Relaxed surfaces of PNBaCa2 (P63/mmc)

Miller indices refer to the conventional cell with roughly a = 6.9 Å, c = 17.4 Å. A slab's termination, or an adsorbate's site, needn't be the most stable one. Unless it was free, the lattice is the bulk crystal's, which may come from another functional.

A (10-10) slab (12 Ba, 24 Ca, 12 N and 12 P atoms), relaxed in r2SCAN with the first 24 atoms held:
60
Lattice="6.8514 0 0 0 17.4128 0 0 0 27.6893" pbc="T T F"
Ca 1.683 10.015 11.884
Ca 5.168 10.015 11.884
Ca 1.683 16.104 11.884
Ca 5.168 16.104 11.884
P 0 1.184 12.856
Ca 3.426 1.309 12.89
Ca 3.426 7.398 12.89
P 0 7.523 12.856
N 0 11.393 12.856
N 0 14.727 12.856
Ba 1.694 4.353 13.834
Ba 5.158 4.353 13.834
Ba 1.732 13.06 13.856
Ba 5.119 13.06 13.856
N 3.426 2.686 14.834
N 3.426 6.02 14.834
P 3.426 9.89 14.834
Ca 0 10.015 14.799
Ca 0 16.104 14.799
P 3.426 16.229 14.834
Ca 1.743 1.309 15.805
Ca 5.109 1.309 15.805
Ca 1.743 7.398 15.805
Ca 5.109 7.398 15.805
Ba 1.645 4.353 7.908
Ba 5.206 4.353 7.908
N 0 2.765 8.892
N 0 5.942 8.892
Ca 3.426 10.583 9.226
Ca 3.426 15.536 9.226
P 0 9.942 9.375
P 0 16.177 9.375
Ca 1.547 1.151 9.848
Ca 5.304 1.151 9.848
Ca 1.547 7.556 9.848
Ca 5.304 7.556 9.848
Ba 0 13.06 10.451
P 3.426 4.353 10.634
N 3.426 8.787 10.704
N 3.426 17.333 10.704
Ba 0 4.353 10.933
P 3.426 13.06 10.893
P 0 4.353 16.796
Ba 3.426 13.06 16.756
N 0 0.08 16.986
N 0 8.626 16.986
P 0 13.06 17.055
Ba 3.426 4.353 17.239
Ca 1.878 9.857 17.841
Ca 4.973 9.857 17.841
Ca 1.878 16.262 17.841
Ca 4.973 16.262 17.841
P 3.426 1.236 18.314
P 3.426 7.47 18.314
Ca 0 1.877 18.463
Ca 0 6.83 18.463
N 3.426 11.471 18.797
N 3.426 14.648 18.797
Ba 1.781 13.06 19.782
Ba 5.071 13.06 19.782

A (10-10) slab (12 Ba, 24 Ca, 12 N and 12 P atoms), relaxed in r2SCAN with the first 24 atoms held:
60
Lattice="6.8514 0 0 0 17.4128 0 0 0 29.5763" pbc="T T F"
Ca 1.683 10.015 12.827
Ca 5.168 10.015 12.827
Ca 1.683 16.104 12.827
Ca 5.168 16.104 12.827
P 0 1.184 13.799
Ca 3.426 1.309 13.834
Ca 3.426 7.398 13.834
P 0 7.523 13.799
N 0 11.393 13.799
N 0 14.727 13.799
Ba 1.694 4.353 14.777
Ba 5.158 4.353 14.777
Ba 1.732 13.06 14.799
Ba 5.119 13.06 14.799
Ca 0 10.015 15.743
Ca 0 16.104 15.743
N 3.426 2.686 15.777
N 3.426 6.02 15.777
P 3.426 9.89 15.777
P 3.426 16.229 15.777
Ca 1.743 1.309 16.749
Ca 5.109 1.309 16.749
Ca 1.743 7.398 16.749
Ca 5.109 7.398 16.749
Ca 0 0.667 8.239
Ca 0 8.039 8.239
Ba 1.691 4.353 8.548
Ba 5.16 4.353 8.548
N 0 2.629 9.418
N 0 6.077 9.418
P 0 9.691 10.325
P 0 16.428 10.325
Ca 1.683 1.248 11.013
Ca 5.169 1.248 11.013
Ca 1.683 7.458 11.013
Ca 5.169 7.458 11.013
P 3.426 4.353 11.263
Ba 0 13.06 11.342
Ba 0 4.353 11.664
N 3.426 0.192 11.96
N 3.426 8.514 11.96
P 3.426 13.06 12.263
P 0 4.353 17.313
N 0 8.898 17.617
N 0 17.221 17.617
Ba 3.426 13.06 17.912
Ba 3.426 4.353 18.235
P 0 13.06 18.314
Ca 1.743 9.955 18.563
Ca 5.108 9.955 18.563
Ca 1.743 16.165 18.563
Ca 5.108 16.165 18.563
P 3.426 0.984 19.252
P 3.426 7.722 19.252
N 3.426 11.336 20.158
N 3.426 14.784 20.158
Ba 1.734 13.06 21.028
Ba 5.117 13.06 21.028
Ca 3.426 9.373 21.338
Ca 3.426 16.746 21.338

A (11-23) slab (24 Ba, 48 Ca, 24 N and 24 P atoms), relaxed in r2SCAN with the first 43 atoms held:
120
Lattice="11.867 0 0 5.9335 20.2195 0 0 0 27.491" pbc="T T F"
Ba 5.911 0.267 11.588
P 11.867 0.267 11.588
Ca 12.873 3.774 11.635
Ba 8.889 10.386 11.571
Ba 14.823 10.366 11.604
Ca 6.94 3.744 11.686
Ca 13.879 13.869 11.66
P 7.911 13.977 11.724
N 9.889 8.07 12.216
N 11.867 14.996 12.325
N 7.911 1.702 12.435
P 15.823 16.015 12.927
Ca 4.927 5.998 13.016
Ca 10.861 6.028 12.965
Ca 9.855 16.123 12.99
Ba 8.911 19.625 13.046
Ca 9.855 2.889 13.135
P 5.934 9.506 13.063
Ba 11.889 9.506 13.063
Ca 4.927 13.013 13.11
Ba 14.845 19.606 13.079
P 3.956 2.996 13.199
Ca 10.861 12.983 13.161
N 7.911 17.309 13.691
N 11.867 4.015 13.8
N 9.889 10.941 13.91
P 7.911 5.035 14.402
Ca 6.94 15.267 14.44
Ca 2.012 5.142 14.466
Ba 2.956 8.645 14.521
Ca 12.873 15.237 14.491
Ba 5.911 18.745 14.538
P 11.867 18.745 14.538
Ca 1.006 2.003 14.636
Ca 6.94 2.033 14.585
Ba 8.889 8.625 14.555
Ca 7.946 12.128 14.61
P 13.845 12.235 14.674
N 3.956 6.329 15.166
N 5.934 13.255 15.275
N 7.911 20.18 15.385
Ca 4.927 4.287 15.915
P 9.889 14.274 15.877
Ba 9.806 11.696 7.824
Ba 11.762 4.902 8.006
Ba 2.943 2.054 8.41
N 9.492 13.855 8.384
N 12.355 7.211 8.548
Ca 13.317 9.255 8.519
Ba 14.378 12.645 8.539
Ca 7.157 5.393 8.948
Ca 12.473 18.141 8.862
P 5.961 2.556 9.07
P 7.799 8.434 9.063
Ca 8.103 15.459 9.063
P 13.872 15.622 9.226
N 3.617 9.473 9.338
N 2.087 4.086 9.388
Ba 5.69 11.067 9.374
Ca 2.317 6.488 9.55
Ca 7.217 18.754 9.519
N 6.085 16.847 9.615
Ba 8.926 1.355 9.922
Ca 10.503 7.598 9.886
Ca 11.039 14.542 9.963
Ca 15.739 17.729 10.065
Ca 5.26 7.987 10.249
P 9.901 17.707 10.23
P 12.006 11.459 10.253
Ca 4.838 14.807 10.25
Ca 4.16 4.179 10.544
P 9.679 4.663 10.535
N 13.79 19.009 10.537
N 3.931 12.694 10.679
N 5.857 5.794 10.864
Ca 7.929 6.908 11.687
Ca 12.845 16.983 11.668
Ca 6.796 16.707 11.788
P 13.776 6.8 12.217
Ca 4.159 0.819 15.774
Ca 10.693 4.741 15.878
Ca 4.951 11.246 15.927
Ca 10.985 11.553 15.856
Ca 15.797 14.352 15.907
Ba 14.661 17.692 15.898
Ba 6.071 7.678 16.126
Ba 8.956 17.519 16.169
P 9.655 1.121 16.269
P 11.837 7.677 16.544
N 5.906 2.194 16.737
N 13.834 15.511 16.807
N 4.087 9.244 17.199
Ca 7.807 3.53 17.266
Ca 13.053 13.409 17.343
P 1.741 3.326 17.378
P 5.757 17.024 17.405
Ca 6.831 0.074 17.492
P 7.932 10.501 17.498
Ca 1.575 0.242 17.564
Ca 13.947 10.519 17.626
Ba 3.174 6.842 17.664
Ca 6.737 13.803 17.665
N 11.742 11.503 18.036
Ba 11.881 17.018 18.122
N 9.961 4.555 18.213
Ca 10.944 2.549 18.289
Ca 10.581 9.662 18.338
N 14.005 18.376 18.319
P 3.946 12.706 18.388
Ca 9.719 12.99 18.532
Ca 15.959 19.28 18.455
P 10.042 19.734 18.497
Ca 4.528 2.509 18.597
P 5.83 5.274 18.567
Ca 5.347 10.269 18.816
Ba 12.054 5.617 18.973
Ba 8.461 6.458 19.037
Ba 15.179 15.834 19.049
N 8.312 14.618 19.151
Ba 7.803 16.661 19.945

A (10-11) slab (24 Ba, 48 Ca, 24 N and 24 P atoms), relaxed in r2SCAN with the first 48 atoms held:
120
Lattice="13.7028 0 0 3.4257 18.396 0 0 0 27.0328" pbc="T T F"
Ca 5.109 14.919 11.793
Ca 8.594 14.919 11.793
Ca 11.96 14.919 11.793
Ca 15.445 14.919 11.793
N 3.426 13.302 12.268
N 10.277 13.302 12.268
P 6.851 8.086 12.58
P 13.703 8.086 12.58
Ca 3.426 8.215 12.588
Ca 10.277 8.215 12.588
P 3.426 2.207 12.667
Ba 6.851 2.2 12.688
P 10.277 2.207 12.667
Ba 13.703 2.2 12.688
Ca 1.683 5.413 12.696
Ca 5.168 5.413 12.696
Ca 8.535 5.413 12.696
Ca 12.02 5.413 12.696
Ba 5.158 11.401 12.677
Ba 8.545 11.401 12.677
Ba 12.009 11.401 12.677
Ba 15.396 11.401 12.677
P 3.426 16.965 13.516
P 10.277 16.965 13.516
Ca 6.851 17.072 13.589
Ca 13.703 17.072 13.589
N 3.426 6.327 14.071
N 10.277 6.327 14.071
Ca 3.426 13.979 14.552
Ca 10.277 13.979 14.552
P 6.851 14.086 14.625
P 13.703 14.086 14.625
Ca 1.683 7.241 15.445
Ca 5.168 7.241 15.445
Ca 8.535 7.241 15.445
Ca 12.02 7.241 15.445
Ba 1.694 1.253 15.464
Ba 5.158 1.253 15.464
Ba 8.545 1.253 15.464
Ba 12.009 1.253 15.464
P 3.426 10.448 15.475
P 10.277 10.448 15.475
Ba 6.851 10.455 15.454
Ba 13.703 10.455 15.454
Ca 3.426 4.44 15.553
Ca 10.277 4.44 15.553
P 6.851 4.569 15.561
P 13.703 4.569 15.561
Ca 0.621 0.011 8.201
Ca 6.311 -0.002 8.186
P 3.462 0.379 8.512
N 7.203 8.429 8.985
N 14.061 8.436 8.981
Ca 6.725 15.777 9.14
Ca 13.58 15.496 9.191
Ca 9.346 8.546 9.436
Ca 2.502 8.555 9.431
P 3.467 15.969 9.428
P 10.449 15.987 9.419
Ba 3.344 12.578 9.637
Ba 10.135 12.567 9.637
Ba 1.709 3.363 9.674
Ba 8.485 3.44 9.743
Ba 4.975 3.124 9.801
Ba 11.895 3.194 9.891
Ca 12.871 9.939 9.93
Ca 6.029 9.973 9.892
N 6.895 1.242 10.045
N 13.688 1.231 10.054
Ca 6.445 6.691 10.06
Ca 13.342 6.679 10.056
P 6.818 12.916 10.249
P 13.673 12.898 10.302
P 3.488 6.035 10.423
P 10.364 6.051 10.426
Ca 15.666 17.926 10.912
Ca 11.886 18.05 10.917
Ca 8.566 18.059 10.945
N 3.614 10.149 10.984
N 10.478 10.149 10.985
Ca 5.298 18.224 10.964
N 6.855 4.35 11.313
N 13.662 4.331 11.296
N 13.726 16.586 11.261
N 6.869 16.537 11.357
N 6.848 17.827 15.896
N 13.704 17.693 16.089
Ca 15.518 16.145 16.174
Ca 11.858 16.175 16.181
Ca 5.215 16.125 16.415
Ca 8.465 16.097 16.413
N 3.332 14.479 16.773
N 10.382 14.479 16.777
N 10.257 2.544 17.048
N 3.43 2.574 17.012
N 6.814 8.21 17.025
N 13.727 8.223 16.998
Ca 11.998 12.92 17.054
Ca 15.451 12.888 17.062
Ca 5.301 13.294 17.522
Ca 8.46 13.262 17.601
N 13.711 11.36 17.813
N 6.876 11.341 17.866
P 3.391 6.206 17.979
P 10.573 6.191 17.972
Ca 13.657 6.272 17.978
Ca 5.14 3.344 18.134
Ca 1.736 3.422 18.092
Ca 8.551 3.543 18.089
Ca 11.988 3.476 18.075
Ca 6.439 6.335 18.09
P 6.932 1.131 18.24
P 13.653 1.164 18.259
Ba 8.553 9.522 18.346
Ba 11.962 9.502 18.34
Ba 15.442 9.473 18.354
Ba 5.123 9.717 18.357
Ba 10.258 0.265 18.522
P 6.854 15.323 18.606
Ba 6.843 18.385 18.684

A (10-12) slab (18 Ba, 36 Ca, 18 N and 18 P atoms), relaxed in r2SCAN with the first 35 atoms held:
90
Lattice="6.8514 0 0 0 21.0721 0 0 0 30.5094" pbc="T T F"
Ca 3.426 1.639 12.161
P 0 1.761 12.203
Ca 1.683 4.368 12.803
Ca 5.168 4.368 12.803
N 3.426 20.478 12.991
P 3.426 14.253 13.536
Ca 0 14.337 13.634
Ba 0 7.463 13.668
P 3.426 7.45 13.686
Ca 3.426 11.099 13.738
P 0 17.986 13.686
Ba 3.426 17.974 13.705
P 0 11.183 13.837
N 0 4.959 14.382
Ca 1.743 21.069 14.57
Ca 5.109 21.069 14.57
P 3.426 2.603 15.17
Ca 0 2.726 15.212
Ca 1.683 12.695 16.044
Ca 5.168 12.695 16.044
N 0 14.381 16.016
N 0 0.511 16.138
Ba 1.732 5.773 16.147
Ba 5.119 5.773 16.147
N 3.426 11.048 16.138
Ba 1.732 16.322 16.129
Ba 5.119 16.322 16.129
Ca 1.683 9.4 16.232
Ca 5.168 9.4 16.232
N 0 7.714 16.26
Ca 0 19.369 17.064
P 3.426 19.492 17.106
Ca 1.743 1.026 17.706
Ca 5.109 1.026 17.706
N 0 17.136 17.894
Ba 6.249 20.983 7.416
Ca 0.926 7.938 8.536
Ba 3.281 11.124 8.526
N 6.787 1.803 8.591
Ca 3.128 17.197 8.783
Ca 0.165 14.422 8.924
P 3.582 0.662 9.113
P 6.84 11.034 9.117
P 0.051 17.485 9.082
P 3.283 14.376 9.279
N 2.887 8.239 9.434
Ca 1.647 2.764 9.679
Ca 5.28 2.983 9.771
Ca 3.117 6.075 10.407
P 0.073 5.858 10.544
Ba 4.922 8.937 10.815
N 3.359 17.712 11.023
Ba 5.181 19.66 11.044
Ba 1.684 19.882 10.958
Ca 4.974 15.93 11.145
N 3.418 3.845 11.226
Ca 5.252 12.565 11.236
N 3.415 11.054 11.348
Ca 1.876 12.887 11.325
N 6.832 14.391 11.266
Ba 1.558 9.408 11.406
Ca 1.493 16.25 11.352
P 3.209 14.362 18.439
P 0.043 10.889 18.54
Ba 3.445 4.09 18.613
Ca 0.147 7.795 18.588
Ca 3.463 11.359 18.577
Ba 6.48 14.446 18.684
P 0.025 4.265 19.02
P 3.397 7.768 18.952
Ca 1.96 17.046 19.31
N 3.44 1.582 19.46
Ca 5.475 17.949 19.596
Ca 3.21 20.253 19.872
P 0.124 20.596 20.001
Ca 5.202 9.48 20.627
Ca 5.18 6.092 20.842
Ca 1.751 6.119 20.886
N 0.028 7.744 20.911
Ca 1.681 9.558 20.873
N 3.208 18.163 20.979
N 3.454 4.42 21.138
N 3.482 11.143 21.063
Ba 1.813 13.22 21.09
Ba 5.142 2.333 21.152
Ba 1.74 2.455 21.179
P 6.835 16.117 21.553
Ca 1.2 18.611 21.971
Ca 4.104 16.502 22.197
Ba 4.968 12.392 22.547

A (10-12) slab (18 Ba, 36 Ca, 18 N and 18 P atoms), relaxed in r2SCAN with the first 35 atoms held:
90
Lattice="6.8514 0 0 0 21.0721 0 0 0 30.5094" pbc="T T F"
Ca 3.426 1.639 12.161
P 0 1.761 12.203
Ca 1.683 4.368 12.803
Ca 5.168 4.368 12.803
N 3.426 20.478 12.991
P 3.426 14.253 13.536
Ca 0 14.337 13.634
Ba 0 7.463 13.668
P 3.426 7.45 13.686
Ca 3.426 11.099 13.738
P 0 17.986 13.686
Ba 3.426 17.974 13.705
P 0 11.183 13.837
N 0 4.959 14.382
Ca 1.743 21.069 14.57
Ca 5.109 21.069 14.57
P 3.426 2.603 15.17
Ca 0 2.726 15.212
Ca 1.683 12.695 16.044
Ca 5.168 12.695 16.044
N 0 14.381 16.016
N 0 0.511 16.138
Ba 1.732 5.773 16.147
Ba 5.119 5.773 16.147
N 3.426 11.048 16.138
Ba 1.732 16.322 16.129
Ba 5.119 16.322 16.129
Ca 1.683 9.4 16.232
Ca 5.168 9.4 16.232
N 0 7.714 16.26
Ca 0 19.369 17.064
P 3.426 19.492 17.106
Ca 1.743 1.026 17.706
Ca 5.109 1.026 17.706
N 0 17.136 17.894
Ba 6.746 20.98 8.236
Ca 0.92 7.958 8.526
Ba 3.264 11.225 8.49
Ca 3.139 17.29 8.817
Ca 0.143 14.534 8.922
P 3.442 0.763 9.024
P 6.805 10.975 9.066
P 0.055 17.694 9.053
P 3.27 14.432 9.218
N 2.857 8.196 9.465
Ca 1.68 2.902 9.862
Ca 5.158 2.976 9.867
P 0.079 5.589 10.399
Ca 3.109 6.106 10.413
N 6.834 1.3 10.475
Ba 4.888 8.981 10.793
N 3.345 17.733 11.074
Ba 5.128 19.662 11.098
Ba 1.658 19.916 11.131
Ca 5.296 12.557 11.208
N 6.815 14.431 11.249
Ca 4.867 15.878 11.189
N 3.417 3.814 11.256
N 3.41 11.079 11.325
Ca 1.927 12.989 11.305
Ca 1.399 16.349 11.336
Ba 1.542 9.489 11.387
P 3.208 14.357 18.426
P 0.041 10.888 18.529
Ba 3.449 4.082 18.616
Ca 0.15 7.795 18.587
Ca 3.461 11.359 18.572
Ba 6.48 14.453 18.68
P 3.397 7.781 18.928
P 0.026 4.271 18.972
Ca 1.955 17.049 19.327
N 3.442 1.586 19.45
Ca 5.47 17.953 19.59
Ca 3.215 20.262 19.877
P 0.112 20.605 19.944
Ca 5.199 9.479 20.618
Ca 5.187 6.083 20.83
Ca 1.76 6.123 20.874
N 0.029 7.75 20.903
Ca 1.677 9.572 20.866
N 3.201 18.176 20.975
N 3.455 4.433 21.115
N 3.487 11.154 21.056
Ba 1.829 13.246 21.086
Ba 5.143 2.302 21.16
Ba 1.751 2.453 21.195
P 6.831 16.137 21.56
Ca 1.197 18.664 21.976
Ca 4.119 16.585 22.248
Ba 4.99 12.428 22.502
